Relaxed structures: P63/mcm Mn5Ge3(0001) on P63/mmc InSe(0001)

1 cell of Mn5Ge3(0001) on 3 of InSe(0001), with [2-1-10] along [1-100]; the film is strained by −2.7% and −2.7% in the plane and +3.0% along its normal. The learned potential PET-MAD placed the film on the substrate, for up to three pairs of terminations. DFT then relaxed up to 6 Å on each side of the interface, with the rest of the substrate held and the rest of the film rigid, and the same atoms of each slab alone.

The interface (15 Ge, 18 In, 25 Mn and 18 Se atoms), relaxed in r2SCAN+rVV10:
76
Lattice="0 6.9726 0 -6.0385 -3.4863 0 0 0 50.4" pbc="T T F"
Se -6.032 -1.156 7.644
Se -2.006 -1.156 7.644
Se -4.019 2.33 7.644
In -4.02 -2.317 8.914
In -6.033 1.17 8.914
In -2.007 1.17 8.914
In -4.026 -2.324 11.711
In -2.013 1.162 11.711
In 0 4.648 11.711
Se -2.013 -1.162 12.979
Se -4.026 2.324 12.979
Se 0 2.324 12.979
Se -4.026 -2.324 16.108
Se -2.013 1.162 16.108
Se 0 4.648 16.108
In -2.013 -1.162 17.376
In -4.026 2.324 17.376
In 0 2.324 17.376
In -2.013 -1.162 20.167
In -4.026 2.324 20.167
In 0 2.324 20.167
Se -4.026 -2.324 21.434
Se -2.013 1.162 21.434
Se 0 4.648 21.434
Se -2.013 -1.162 24.563
Se -4.026 2.324 24.563
Se 0 2.324 24.563
In -2.004 1.167 25.849
In -4.026 -2.296 25.885
In -6.015 1.149 25.879
In -2.604 3.147 28.109
In -0.586 6.631 28.107
In -4.72 -0.385 28.304
Se -4.808 -2.648 30.104
Se -2.852 0.719 30.08
Se -0.699 4.19 30.1
Mn -0.8 -0.42 31.148
Mn -2.809 3.072 31.147
Mn -4.824 -2.055 32.729
Mn -3.402 0.406 32.696
Ge -1.185 1.684 32.706
Ge -4.824 2.355 32.702
Mn -0.206 3.892 32.732
Ge -2.428 5.172 32.703
Mn -0.798 -0.42 33.829
Mn -2.811 3.07 33.829
Ge -2.429 0.965 35.125
Ge -4.828 3.78 35.134
Ge -1.19 4.452 35.137
Mn -3.378 -1.257 35.202
Mn -4.829 1.251 35.2
Mn -0.243 2.228 35.206
Mn -0.806 -0.419 36.376
Mn -2.817 3.064 36.376
Mn -4.831 -2.103 37.631
Mn -3.374 0.421 37.631
Ge -1.177 1.689 37.631
Ge -4.831 2.332 37.631
Mn -0.25 3.907 37.631
Ge -2.447 5.175 37.631
Mn -0.806 -0.421 38.913
Mn -2.818 3.065 38.913
Mn -3.374 -1.262 40.196
Ge -2.447 0.956 40.196
Mn -4.831 1.262 40.196
Mn -0.25 2.224 40.196
Ge -4.831 3.799 40.196
Ge -1.177 4.442 40.196
Mn -0.806 -0.421 41.478
Mn -2.818 3.065 41.478
Mn -4.831 -2.103 42.76
Mn -3.374 0.421 42.76
Ge -1.177 1.689 42.76
Ge -4.831 2.332 42.76
Mn -0.25 3.907 42.76
Ge -2.447 5.175 42.76

The strained slab of P63/mcm Mn5Ge3(0001) alone (15 Ge and 25 Mn atoms), relaxed in r2SCAN+rVV10:
40
Lattice="0 6.9726 0 -6.0385 -3.4863 0 0 0 25.6" pbc="T T F"
Mn -0.812 -0.408 6.906
Mn -2.821 3.079 6.905
Ge -1.162 1.713 8.087
Ge -4.835 2.323 8.082
Ge -2.47 5.199 8.09
Mn -4.836 -2.136 8.611
Mn -3.34 0.456 8.611
Mn -0.293 3.942 8.614
Mn -0.808 -0.408 9.605
Mn -2.823 3.077 9.605
Ge -2.421 0.984 10.921
Ge -4.834 3.776 10.922
Ge -1.21 4.471 10.923
Mn -3.381 -1.248 11.008
Mn -4.835 1.271 11.004
Mn -0.251 2.237 11.004
Mn -0.808 -0.409 12.201
Mn -2.821 3.077 12.201
Mn -4.834 -2.092 13.441
Mn -3.376 0.432 13.441
Ge -1.179 1.7 13.441
Ge -4.834 2.343 13.441
Mn -0.252 3.918 13.441
Ge -2.449 5.186 13.441
Mn -0.808 -0.41 14.723
Mn -2.821 3.077 14.723
Mn -3.376 -1.251 16.005
Ge -2.449 0.967 16.005
Mn -4.834 1.273 16.005
Mn -0.252 2.235 16.005
Ge -4.834 3.81 16.005
Ge -1.179 4.453 16.005
Mn -0.808 -0.41 17.287
Mn -2.821 3.077 17.287
Mn -4.834 -2.092 18.569
Mn -3.376 0.432 18.569
Ge -1.179 1.7 18.569
Ge -4.834 2.343 18.569
Mn -0.252 3.918 18.569
Ge -2.449 5.186 18.569

The interface (15 Ge, 18 In, 25 Mn and 18 Se atoms), relaxed in r2SCAN+rVV10:
76
Lattice="0 6.9726 0 -6.0385 -3.4863 0 0 0 50.4" pbc="T T F"
Se -6.032 -1.156 6.965
Se -2.006 -1.156 6.965
Se -4.019 2.33 6.965
In -4.02 -2.317 8.234
In -6.033 1.17 8.234
In -2.007 1.17 8.234
In -4.026 -2.324 11.032
In -2.013 1.162 11.032
In 0 4.648 11.032
Se -2.013 -1.162 12.3
Se -4.026 2.324 12.3
Se 0 2.324 12.3
Se -4.026 -2.324 15.429
Se -2.013 1.162 15.429
Se 0 4.648 15.429
In -2.013 -1.162 16.696
In -4.026 2.324 16.696
In 0 2.324 16.696
In -2.013 -1.162 19.487
In -4.026 2.324 19.487
In 0 2.324 19.487
Se -4.026 -2.324 20.755
Se -2.013 1.162 20.755
Se 0 4.648 20.755
Se -2.013 -1.162 23.884
Se -4.026 2.324 23.884
Se 0 2.324 23.884
In 0 4.648 25.083
In -4.026 -2.324 25.164
In -2.012 1.162 25.177
In -6.027 1.153 27.842
In -2.002 1.16 28.007
In -4.019 4.639 27.977
Se -6.014 -1.106 29.279
Se -4.078 2.297 29.275
Se -1.959 5.761 29.27
Mn -0.023 4.642 31.096
Ge -0.419 -0.173 32.33
Ge -3.997 0.426 32.323
Ge -1.694 3.224 32.326
Mn -5.515 -1.459 32.709
Mn -4.071 2.95 32.719
Mn -2.563 5.481 32.703
Mn -2.04 1.159 33.621
Mn -0.022 4.642 33.685
Ge -1.636 -0.933 35.013
Ge -4.049 1.854 35.018
Ge -0.43 2.55 35.017
Mn -5.505 -3.172 35.093
Mn -4.053 -0.651 35.078
Mn -2.596 3.807 35.09
Mn -2.037 1.156 36.279
Mn -0.027 4.643 36.263
Mn -5.51 -1.489 37.529
Mn -2.595 -1.489 37.529
Ge -0.398 -0.221 37.529
Ge -4.052 0.422 37.529
Mn -4.052 2.959 37.529
Ge -1.668 3.265 37.529
Mn -2.04 1.156 38.811
Mn -0.027 4.642 38.811
Mn -5.51 -3.172 40.093
Ge -1.668 -0.954 40.093
Mn -4.052 -0.648 40.093
Ge -4.052 1.889 40.093
Ge -0.398 2.532 40.093
Mn -2.595 3.801 40.093
Mn -2.04 1.156 41.375
Mn -0.027 4.642 41.375
Mn -5.51 -1.489 42.657
Mn -2.595 -1.489 42.657
Ge -0.398 -0.221 42.657
Ge -4.052 0.422 42.657
Mn -4.052 2.959 42.657
Ge -1.668 3.265 42.657
Mn -0.027 4.642 43.939

The strained slab of P63/mcm Mn5Ge3(0001) alone (15 Ge and 25 Mn atoms), relaxed in r2SCAN+rVV10:
40
Lattice="0 6.9726 0 -6.0385 -3.4863 0 0 0 25.92" pbc="T T F"
Mn -5.859 1.07 6.423
Ge -3.792 0.343 7.608
Ge -1.484 3.129 7.604
Ge -0.226 6.708 7.609
Mn -5.315 -1.539 8.102
Mn -3.873 2.842 8.099
Mn -2.353 5.388 8.1
Mn -1.833 1.07 9.007
Mn -5.861 1.069 9.158
Ge -3.842 1.769 10.431
Ge -0.224 2.457 10.435
Ge -1.439 5.953 10.435
Mn -3.854 -0.735 10.516
Mn -5.303 3.708 10.509
Mn -2.389 3.72 10.509
Mn -5.859 1.069 11.719
Mn -1.835 1.069 11.704
Mn -5.304 -1.576 12.96
Ge -3.847 0.335 12.96
Mn -3.847 2.872 12.96
Ge -1.463 3.178 12.96
Mn -2.39 5.396 12.96
Ge -0.193 6.665 12.96
Mn -5.86 1.069 14.242
Mn -1.834 1.069 14.242
Mn -3.847 -0.735 15.524
Ge -3.847 1.802 15.524
Ge -0.193 2.445 15.524
Mn -5.304 3.713 15.524
Mn -2.39 3.713 15.524
Ge -1.463 5.931 15.524
Mn -5.86 1.069 16.806
Mn -1.834 1.069 16.806
Mn -5.304 -1.576 18.088
Ge -3.847 0.335 18.088
Mn -3.847 2.872 18.088
Ge -1.463 3.178 18.088
Mn -2.39 5.396 18.088
Ge -0.193 6.665 18.088
Mn -5.86 1.069 19.37

The interface (15 Ge, 18 In, 25 Mn and 18 Se atoms), relaxed in r2SCAN+rVV10:
76
Lattice="0 6.9726 0 -6.0385 -3.4863 0 0 0 50.4" pbc="T T F"
Se -6.032 -1.156 7.039
Se -2.006 -1.156 7.039
Se -4.019 2.33 7.039
In -4.02 -2.317 8.308
In -6.033 1.17 8.308
In -2.007 1.17 8.308
In -4.026 -2.324 11.106
In -2.013 1.162 11.106
In 0 4.648 11.106
Se -2.013 -1.162 12.374
Se -4.026 2.324 12.374
Se 0 2.324 12.374
Se -4.026 -2.324 15.503
Se -2.013 1.162 15.503
Se 0 4.648 15.503
In -2.013 -1.162 16.77
In -4.026 2.324 16.77
In 0 2.324 16.77
In -2.013 -1.162 19.561
In -4.026 2.324 19.561
In 0 2.324 19.561
Se -4.026 -2.324 20.829
Se -2.013 1.162 20.829
Se 0 4.648 20.829
Se -2.013 -1.162 23.958
Se -4.026 2.324 23.958
Se 0 2.324 23.958
In -4.026 -2.324 25.228
In -2.012 1.162 25.19
In 0 4.648 25.228
In -6.034 1.158 28.039
In -2.008 1.158 27.965
In -4.021 4.644 28.04
Se -2.007 -1.122 29.319
Se -3.982 2.298 29.319
Se -0.033 2.298 29.319
Ge -4.385 -0.224 31.974
Ge -5.65 3.263 31.972
Ge -1.998 3.91 31.974
Mn -1.998 -0.574 32.112
Mn -3.494 2.018 32.112
Mn -0.5 2.019 32.113
Mn -6.024 1.153 33.169
Mn -4.01 4.641 33.169
Ge -5.623 -0.941 34.519
Ge -4.407 2.546 34.518
Ge -1.996 5.342 34.519
Mn -3.444 0.317 34.63
Mn -0.547 0.317 34.634
Mn -1.996 2.826 34.63
Mn -6.021 1.153 35.777
Mn -4.008 4.64 35.777
Mn -1.994 -0.53 37.045
Ge -4.378 -0.224 37.045
Mn -3.451 1.994 37.045
Mn -0.537 1.994 37.045
Ge -5.648 3.263 37.045
Ge -1.994 3.906 37.045
Mn -6.02 1.153 38.327
Mn -4.007 4.639 38.327
Ge -5.648 -0.957 39.609
Mn -3.451 0.312 39.609
Mn -0.537 0.312 39.609
Ge -4.378 2.529 39.609
Mn -1.994 2.836 39.609
Ge -1.994 5.372 39.609
Mn -6.02 1.153 40.891
Mn -4.007 4.639 40.891
Mn -1.994 -0.53 42.173
Ge -4.378 -0.224 42.173
Mn -3.451 1.994 42.173
Mn -0.537 1.994 42.173
Ge -5.648 3.263 42.173
Ge -1.994 3.906 42.173
Mn -6.02 1.153 43.455
Mn -4.007 4.639 43.455

The strained slab of P63/mcm Mn5Ge3(0001) alone (15 Ge and 25 Mn atoms), relaxed in r2SCAN+rVV10:
40
Lattice="0 6.9726 0 -6.0385 -3.4863 0 0 0 25.6" pbc="T T F"
Ge -4.349 -0.255 6.909
Ge -5.584 3.231 6.907
Ge -1.947 3.904 6.909
Mn -1.948 -0.56 7.292
Mn -3.41 1.976 7.295
Mn -0.482 1.977 7.292
Mn -5.973 1.132 8.239
Mn -3.961 4.618 8.239
Ge -5.576 -0.963 9.637
Ge -4.359 2.524 9.639
Ge -1.948 5.322 9.637
Mn -3.406 0.29 9.699
Mn -0.493 0.292 9.696
Mn -1.948 2.816 9.697
Mn -5.973 1.132 10.906
Mn -3.96 4.618 10.906
Mn -1.947 -0.551 12.159
Ge -4.331 -0.245 12.159
Mn -3.404 1.973 12.159
Mn -0.49 1.973 12.159
Ge -5.601 3.241 12.159
Ge -1.947 3.885 12.159
Mn -5.973 1.132 13.441
Mn -3.96 4.618 13.441
Ge -5.601 -0.978 14.723
Mn -3.404 0.29 14.723
Mn -0.49 0.29 14.723
Ge -4.331 2.508 14.723
Mn -1.947 2.814 14.723
Ge -1.947 5.351 14.723
Mn -5.973 1.132 16.005
Mn -3.96 4.618 16.005
Mn -1.947 -0.551 17.287
Ge -4.331 -0.245 17.287
Mn -3.404 1.973 17.287
Mn -0.49 1.973 17.287
Ge -5.601 3.241 17.287
Ge -1.947 3.885 17.287
Mn -5.973 1.132 18.569
Mn -3.96 4.618 18.569
